Relaxed crystal structures

AgCu2SbO4 (Immm), relaxed in r2SCAN+rVV10:
{"group": "Immm", "cell": {"a": 3.301, "b": 6.694, "c": 9.832}, "sites": [["Ag", "2a", 0, 0, 0], ["Cu", "4j", 0.5, 0, 0.2168], ["Sb", "2c", 0.5, 0.5, 0], ["O", "4g", 0, 0.3124, 0], ["O", "4i", 0, 0, 0.2984]]}

AgCu2SbO4 (C2/c), relaxed in r2SCAN+rVV10:
{"group": "C2/c", "cell": {"a": 11.174, "b": 7.371, "c": 5.279, "beta": 95.59}, "sites": [["Sb", "4e", 0, 0.1199, 0.25], ["Ag", "4e", 0, 0.5829, 0.25], ["Cu", "8f", 0.2467, 0.149, 0.7146], ["O", "8f", 0.0934, 0.0823, 0.5907], ["O", "8f", 0.1054, 0.3009, 0.1277]]}

AgCu2SbO4 (P2/c), relaxed in r2SCAN+rVV10:
{"group": "P2/c", "cell": {"a": 5.396, "b": 7.305, "c": 5.325, "beta": 91.13}, "sites": [["Sb", "2e", 0, 0.1023, 0.25], ["Ag", "2f", 0.5, 0.2781, 0.75], ["Cu", "2f", 0.5, 0.3462, 0.25], ["Cu", "2c", 0, 0.5, 0], ["O", "4g", 0.2051, 0.0801, 0.5619], ["O", "4g", 0.1992, 0.3054, 0.0987]]}

Ag2CuSbO4 (P2/c), no spin, relaxed in r2SCAN+rVV10:
{"group": "P2/c", "cell": {"a": 5.573, "b": 7.388, "c": 5.29, "beta": 81.34}, "sites": [["Sb", "2e", 0, 0.106, 0.25], ["Ag", "2f", 0.5, 0.2123, 0.75], ["Ag", "2f", 0.5, 0.3942, 0.25], ["Cu", "2c", 0, 0.5, 0], ["O", "4g", 0.2062, 0.0726, 0.5225], ["O", "4g", 0.1927, 0.3057, 0.064]]}

AgCu2SbO4 (P-1), relaxed in r2SCAN+rVV10:
{"group": "P-1", "cell": {"a": 34.188, "b": 5.994, "c": 5.411, "alpha": 89.84, "beta": 95.79, "gamma": 90.3}, "sites": [["Sb", "2i", 0.0001, 0.1274, 0.25], ["Cu", "2i", 0.0001, 0.6212, 0.2499], ["O", "2i", 0.0289, 0.1228, 0.598], ["O", "2i", 0.0289, 0.8781, 0.0979], ["O", "2i", 0.0327, 0.374, 0.1431], ["O", "2i", 0.0324, 0.6276, 0.6437], ["Cu", "2i", 0.0855, 0.3898, 0.2207], ["Cu", "2i", 0.0851, 0.615, 0.7236], ["O", "2i", 0.1416, 0.8829, 0.3462], ["O", "2i", 0.1417, 0.1271, 0.847], ["O", "2i", 0.1378, 0.6311, 0.8019], ["O", "2i", 0.1383, 0.3776, 0.2999], ["Sb", "2i", 0.1709, 0.1325, 0.1946], ["Sb", "2i", 0.1703, 0.8778, 0.6941], ["Cu", "2i", 0.1707, 0.6262, 0.1933], ["Cu", "2i", 0.1703, 0.3835, 0.6945], ["O", "2i", 0.1996, 0.1273, 0.5428], ["O", "2i", 0.1995, 0.8827, 0.0418], ["O", "2i", 0.2036, 0.3785, 0.0879], ["O", "2i", 0.2027, 0.6321, 0.5878], ["Cu", "2i", 0.2567, 0.3981, 0.1476], ["Cu", "2i", 0.2553, 0.6218, 0.664], ["O", "2i", 0.3103, 0.9125, 0.2592], ["O", "2i", 0.313, 0.1396, 0.759], ["O", "2i", 0.3082, 0.6429, 0.73], ["O", "2i", 0.3101, 0.3931, 0.2111], ["Sb", "2i", 0.342, 0.1471, 0.105], ["Sb", "2i", 0.3389, 0.8859, 0.599], ["Cu", "2i", 0.3419, 0.6339, 0.1007], ["Cu", "2i", 0.3416, 0.3975, 0.6115], ["O", "2i", 0.3709, 0.1332, 0.4572], ["O", "2i", 0.3695, 0.8876, -0.0463], ["O", "2i", 0.3787, 0.37, 0.0028], ["O", "2i", 0.3715, 0.6479, 0.4898], ["Cu", "2i", 0.4358, 0.373, 0.0383], ["Ag", "2i", 0.4376, 0.6267, 0.5185], ["Ag", "2i", 0.4382, 0.1317, 0.56], ["Ag", "2i", 0.4373, 0.8577, 0.0217], ["Ag", "2i", 0.4996, 0.3884, 0.7707], ["Ag", "2i", 0.497, 0.1287, 0.2476]]}

AgCu2SbO4 (C2/c), relaxed in r2SCAN+rVV10:
{"group": "C2/c", "cell": {"a": 11.671, "b": 7.137, "c": 5.393, "beta": 81.29}, "sites": [["Sb", "4e", 0, 0.1087, 0.25], ["Cu", "4b", 0, 0.5, 0], ["Cu", "4c", 0.25, 0.25, 0], ["Ag", "4d", 0.25, 0.25, 0.5], ["O", "8f", 0.0943, 0.0814, 0.5274], ["O", "8f", 0.0982, 0.3116, 0.0862]]}

AgCu2SbO4 (Cc), no spin, relaxed in r2SCAN+rVV10:
{"group": "Cc", "cell": {"a": 11.46, "b": 7.143, "c": 5.355, "beta": 85.08}, "sites": [["Sb", "4a", 0, 0.1043, 0.25], ["Cu", "4a", -0.0043, 0.4998, 0.0065], ["Cu", "4a", 0.2497, 0.2535, -0.0011], ["Ag", "4a", 0.2132, 0.3509, 0.521], ["O", "4a", 0.0975, 0.082, 0.5381], ["O", "4a", 0.9058, 0.9129, 0.4546], ["O", "4a", 0.0974, 0.3094, 0.0955], ["O", "4a", 0.9001, 0.6899, 0.8971]]}

AgCu2SbO4 (P-1), no spin, relaxed in r2SCAN+rVV10:
{"group": "P-1", "cell": {"a": 5.524, "b": 7.547, "c": 5.27, "alpha": 85.45, "beta": 101.51, "gamma": 107.86}, "sites": [["Sb", "2i", 0.0039, 0.1156, 0.2301], ["Cu", "2i", 0.5868, 0.1681, 0.5894], ["Ag", "2i", 0.5696, 0.5701, 0.268], ["Cu", "1c", 0, 0.5, 0], ["Cu", "1g", 0, 0.5, 0.5], ["O", "2i", 0.222, 0.1124, 0.592], ["O", "2i", 0.7891, 0.0353, 0.8836], ["O", "2i", 0.214, 0.347, 0.0902], ["O", "2i", 0.8181, 0.2689, 0.3536]]}

AgCu2SbO4 (Pm), relaxed in r2SCAN+rVV10:
{"group": "Pm", "cell": {"a": 50.783, "b": 3.035, "c": 6.164, "beta": 93.41}, "sites": [["Sb", "1a", 0, 0, 0], ["Cu", "1b", -0.0012, 0.5, 0.5044], ["O", "1b", 0.0258, 0.5, 0.0645], ["O", "1b", 0.9744, 0.5, 0.9491], ["O", "1a", 0.0067, 0, 0.6939], ["O", "1a", 0.9902, 0, 0.3063], ["Cu", "1b", 0.0458, 0.5, 0.3234], ["Sb", "1a", 0.0923, 0, 0.631], ["Cu", "1b", 0.0924, 0.5, 0.1308], ["O", "1b", 0.1183, 0.5, 0.6816], ["O", "1b", 0.0663, 0.5, 0.5804], ["O", "1a", 0.0988, 0, 0.3235], ["O", "1a", 0.0858, 0, 0.9384], ["Cu", "1b", 0.1389, 0.5, 0.9377], ["Sb", "1a", 0.1855, 0, 0.245], ["Cu", "1b", 0.1855, 0.5, 0.7449], ["O", "1b", 0.2115, 0.5, 0.2959], ["O", "1b", 0.1596, 0.5, 0.1941], ["O", "1a", 0.1921, 0, 0.9375], ["O", "1a", 0.179, 0, 0.5524], ["Cu", "1b", 0.2321, 0.5, 0.5522], ["Sb", "1a", 0.2787, 0, 0.8594], ["Cu", "1b", 0.2787, 0.5, 0.3594], ["O", "1b", 0.3047, 0.5, -0.0896], ["O", "1b", 0.2528, 0.5, 0.8085], ["O", "1a", 0.2853, 0, 0.552], ["O", "1a", 0.2722, 0, 0.1669], ["Cu", "1b", 0.3253, 0.5, 0.1667], ["Sb", "1a", 0.3719, 0, 0.474], ["Cu", "1b", 0.3719, 0.5, -0.026], ["O", "1b", 0.3979, 0.5, 0.5249], ["O", "1b", 0.3459, 0.5, 0.4231], ["O", "1a", 0.3785, 0, 0.1665], ["O", "1a", 0.3654, 0, 0.7815], ["Cu", "1b", 0.4185, 0.5, 0.7813], ["Sb", "1a", 0.4651, 0, 0.0886], ["Cu", "1b", 0.4651, 0.5, 0.5886], ["O", "1b", 0.4911, 0.5, 0.1395], ["O", "1b", 0.4391, 0.5, 0.0376], ["O", "1a", 0.4716, 0, 0.7811], ["O", "1a", 0.4586, 0, 0.396], ["Cu", "1b", 0.5117, 0.5, 0.3959], ["Sb", "1a", 0.5583, 0, 0.7031], ["Cu", "1b", 0.5583, 0.5, 0.2032], ["O", "1b", 0.5843, 0.5, 0.754], ["O", "1b", 0.5323, 0.5, 0.6522], ["O", "1a", 0.5648, 0, 0.3957], ["O", "1a", 0.5518, 0, 0.0106], ["Cu", "1b", 0.6048, 0.5, 0.0105], ["Sb", "1a", 0.6515, 0, 0.3175], ["Cu", "1b", 0.6514, 0.5, -0.1822], ["O", "1b", 0.6774, 0.5, 0.3683], ["O", "1b", 0.6255, 0.5, 0.2667], ["O", "1a", 0.6581, 0, 0.0102], ["O", "1a", 0.6451, 0, 0.6251], ["Cu", "1b", 0.6981, 0.5, 0.6245], ["Sb", "1a", 0.7443, 0, -0.0532], ["Cu", "1b", 0.7439, 0.5, 0.4384], ["O", "1b", 0.7701, 0.5, 0.0017], ["O", "1b", 0.7187, 0.5, -0.1195], ["O", "1a", 0.7538, 0, 0.6394], ["O", "1a", 0.7364, 0, 0.2497], ["Cu", "1b", 0.8044, 0.5, 0.1697], ["Ag", "1b", 0.7958, 0.5, 0.6211], ["Ag", "1a", 0.8315, 0, -0.0988], ["Ag", "1a", 0.8342, 0, 0.4281], ["Ag", "1b", 0.8667, 0.5, 0.1717], ["Ag", "1b", 0.8713, 0.5, 0.6935], ["Ag", "1a", 0.9065, 0, -0.03], ["Ag", "1a", 0.9041, 0, 0.432], ["Ag", "1b", 0.9441, 0.5, 0.2433], ["Ag", "1b", 0.9386, 0.5, 0.6983]]}

AgCu2SbO4 (Pm), relaxed in r2SCAN+rVV10:
{"group": "Pm", "cell": {"a": 53.266, "b": 3.042, "c": 5.857, "beta": 92.73}, "sites": [["Sb", "1a", 0, 0, 0], ["Cu", "1b", -0.0015, 0.5, 0.5096], ["O", "1a", 0.032, 0, 0.1727], ["O", "1a", 0.9667, 0, 0.8561], ["O", "1b", 0.9885, 0.5, 0.2065], ["O", "1b", 0.0116, 0.5, 0.8052], ["Cu", "1b", 0.0461, 0.5, 0.342], ["Sb", "1a", 0.0926, 0, 0.6784], ["Cu", "1b", 0.0927, 0.5, 0.1782], ["O", "1a", 0.125, 0, 0.8465], ["O", "1a", 0.0602, 0, 0.5109], ["O", "1b", 0.0812, 0.5, 0.8763], ["O", "1b", 0.1041, 0.5, 0.4805], ["Cu", "1b", 0.1395, 0.5, 1.0124], ["Sb", "1a", 0.1864, 0, 0.3469], ["Cu", "1b", 0.1864, 0.5, 0.8469], ["O", "1a", 0.2187, 0, 0.5153], ["O", "1a", 0.154, 0, 0.1785], ["O", "1b", 0.1749, 0.5, 0.5447], ["O", "1b", 0.1978, 0.5, 0.1491], ["Cu", "1b", 0.2332, 0.5, 0.6815], ["Sb", "1a", 0.28, 0, 1.016], ["Cu", "1b", 0.28, 0.5, 0.516], ["O", "1a", 0.3124, 0, 0.1843], ["O", "1a", 0.2476, 0, 0.8478], ["O", "1b", 0.2685, 0.5, 0.2139], ["O", "1b", 0.2915, 0.5, 0.8182], ["Cu", "1b", 0.3268, 0.5, 0.3506], ["Sb", "1a", 0.3737, 0, 0.6851], ["Cu", "1b", 0.3737, 0.5, 0.1851], ["O", "1a", 0.406, 0, 0.8533], ["O", "1a", 0.3413, 0, 0.5169], ["O", "1b", 0.3622, 0.5, 0.8829], ["O", "1b", 0.3851, 0.5, 0.4872], ["Cu", "1b", 0.4205, 0.5, 1.0196], ["Sb", "1a", 0.4673, 0, 0.354], ["Cu", "1b", 0.4673, 0.5, 0.854], ["O", "1a", 0.4997, 0, 0.5222], ["O", "1a", 0.4349, 0, 0.1858], ["O", "1b", 0.4558, 0.5, 0.5519], ["O", "1b", 0.4788, 0.5, 0.1562], ["Cu", "1b", 0.5142, 0.5, 0.6884], ["Sb", "1a", 0.561, 0, 1.0229], ["Cu", "1b", 0.561, 0.5, 0.5229], ["O", "1a", 0.5934, 0, 0.1913], ["O", "1a", 0.5286, 0, 0.8547], ["O", "1b", 0.5495, 0.5, 0.2208], ["O", "1b", 0.5725, 0.5, 0.8251], ["Cu", "1b", 0.6078, 0.5, 0.3573], ["Sb", "1a", 0.6547, 0, 0.6914], ["Cu", "1b", 0.6546, 0.5, 0.1915], ["O", "1a", 0.6872, 0, 0.859], ["O", "1a", 0.6223, 0, 0.5232], ["O", "1b", 0.6433, 0.5, 0.8892], ["O", "1b", 0.6662, 0.5, 0.4935], ["Cu", "1b", 0.7013, 0.5, 1.027], ["Sb", "1a", 0.7468, 0, 0.3797], ["Cu", "1b", 0.7491, 0.5, 0.8687], ["O", "1a", 0.7786, 0, 0.5523], ["O", "1a", 0.7155, 0, 0.1966], ["O", "1b", 0.735, 0.5, 0.5723], ["O", "1b", 0.7593, 0.5, 1.1761], ["Cu", "1b", 0.8029, 0.5, 0.5471], ["Ag", "1b", 0.8008, 0.5, 0.0309], ["Ag", "1a", 0.8348, 0, 0.3099], ["Ag", "1a", 0.8356, 0, 0.8003], ["Ag", "1b", 0.8714, 0.5, 0.5667], ["Ag", "1b", 0.8714, 0.5, 0.0735], ["Ag", "1a", 0.9083, 0, 0.3405], ["Ag", "1a", 0.9068, 0, 0.8312], ["Ag", "1b", 0.9456, 0.5, 0.5908], ["Ag", "1b", 0.9423, 0.5, 0.101]]}

AgCu2SbO4 (Amm2), relaxed in r2SCAN+rVV10:
{"group": "Amm2", "cell": {"a": 3.028, "b": 6.06, "c": 11.982}, "sites": [["Ag", "2a", 0, 0, 0], ["Cu", "4e", 0.5, 0.2495, 0.1317], ["Sb", "2b", 0.5, 0, 0.381], ["O", "2b", 0.5, 0, 0.2164], ["O", "2b", 0.5, 0, 0.5471], ["O", "4d", 0, 0.2172, 0.3776]]}

AgCu2SbO4 (P2/c), relaxed in r2SCAN+rVV10:
{"group": "P2/c", "cell": {"a": 5.338, "b": 7.227, "c": 5.502, "beta": 70.25}, "sites": [["Sb", "2e", 0, 0.0987, 0.25], ["Ag", "2e", 0, 0.5919, 0.25], ["Cu", "2f", 0.5, 0.3277, 0.25], ["Cu", "2f", 0.5, 0.3034, 0.75], ["O", "4g", 0.2027, 0.0953, 0.4996], ["O", "4g", 0.2481, 0.304, 0.0767]]}

AgCu2SbO4 (C2/c), relaxed in r2SCAN+rVV10:
{"group": "C2/c", "cell": {"a": 15.935, "b": 5.124, "c": 9.918, "beta": 109.86}, "sites": [["Ag", "8f", 0.0569, 0.22, 0.0441], ["Cu", "4e", 0, 0.0575, 0.25], ["Cu", "4e", 0, 0.5687, 0.25], ["Cu", "8f", 0.1156, 0.244, 0.5119], ["Sb", "8f", 0.2025, 0.2265, 0.835], ["O", "8f", 0.0982, 0.3894, 0.6874], ["O", "8f", 0.1221, 0.0662, 0.3487], ["O", "8f", 0.1888, 0.4073, 0.0075], ["O", "8f", 0.2245, 0.0357, 0.6794]]}
